Relaxed crystal structures

BiI3 (R-3), relaxed in PBE:
{"group": "R-3", "cell": {"a": 7.835, "c": 23.413}, "sites": [["Bi", "6c", 0, 0, 0.1667], ["I", "18f", 0.0211, 0.3338, 0.9111]]}

BiI3 (Cmcm), relaxed in PBE:
{"group": "Cmcm", "cell": {"a": 4.133, "b": 15.572, "c": 13.029}, "sites": [["Bi", "4c", 0, 0.296, 0.25], ["I", "4c", 0, 0.6439, 0.25], ["I", "8f", 0, 0.127, 0.5931]]}

BiI3 (P63/m), relaxed in PBE:
{"group": "P6_3/m", "cell": {"a": 11.4, "c": 4.135}, "sites": [["Bi", "2c", "1/3", "2/3", 0.25], ["I", "6h", 0.4365, 0.2769, 0.25]]}

BiI3 (Pnma), relaxed in PBE:
{"group": "Pnma", "cell": {"a": 7.821, "b": 13.996, "c": 8.106}, "sites": [["Bi", "4c", 0.4616, 0.25, 0.2499], ["I", "4c", 0.7114, 0.25, 0.5508], ["I", "8d", 0.2112, 0.0991, 0.4003]]}

BiI3 (R-3c), relaxed in PBE:
{"group": "R-3c", "cell": {"a": 7.688, "c": 20.986}, "sites": [["Bi", "6b", 0, 0, 0], ["I", "18e", 0.3258, 0, 0.25]]}

BiI3 (P42/m), relaxed in PBE:
{"group": "P4_2/m", "cell": {"a": 7.3, "c": 12.325}, "sites": [["Bi", "2a", 0, 0, 0], ["Bi", "2f", 0.5, 0.5, 0.25], ["I", "4j", 0.2538, 0.3442, 0], ["I", "8k", 0.7204, 0.1649, 0.1708]]}

BiI3 (P42212), relaxed in PBE:
{"group": "P4_22_12", "cell": {"a": 7.208, "c": 12.991}, "sites": [["Bi", "4d", 0, 0.5, 0.1553], ["I", "4e", 0.2939, 0.2939, 0], ["I", "8g", 0.252, 0.35, 0.331]]}

BiI3 (P21), relaxed in PBE:
{"group": "P2_1", "cell": {"a": 7.979, "b": 7.514, "c": 15.844, "beta": 98.82}, "sites": [["Bi", "2a", 0.2596, 0, 0.058], ["Bi", "2a", 0.2549, 0.7796, 0.5181], ["I", "2a", 0.075, 0.7932, 0.92], ["I", "2a", -0.1338, 0.3488, 0.7982], ["I", "2a", 0.0958, 0.1392, 0.5696], ["I", "2a", 0.3976, 0.4675, 0.4186], ["I", "2a", 0.2686, 0.623, 0.6811], ["I", "2a", 0.5823, 0.8052, 0.0832]]}

BiI3 (P6322), relaxed in PBE:
{"group": "P6_322", "cell": {"a": 7.635, "c": 7.01}, "sites": [["Bi", "2c", "1/3", "2/3", 0.25], ["I", "6g", 0.3207, 0, 0]]}

BiI3 (P-3m1), relaxed in PBE:
{"group": "P-3m1", "cell": {"a": 5.694, "c": 6.303}, "sites": [["Bi", "1a", 0, 0, 0], ["I", "1b", 0, 0, 0.5], ["I", "2d", "1/3", "2/3", 0.1169]]}

BiI3 (Pm-3m), relaxed in PBE:
{"group": "Pm-3m", "cell": {"a": 5.164}, "sites": [["Bi", "1a", 0, 0, 0], ["I", "3c", 0, 0.5, 0.5]]}
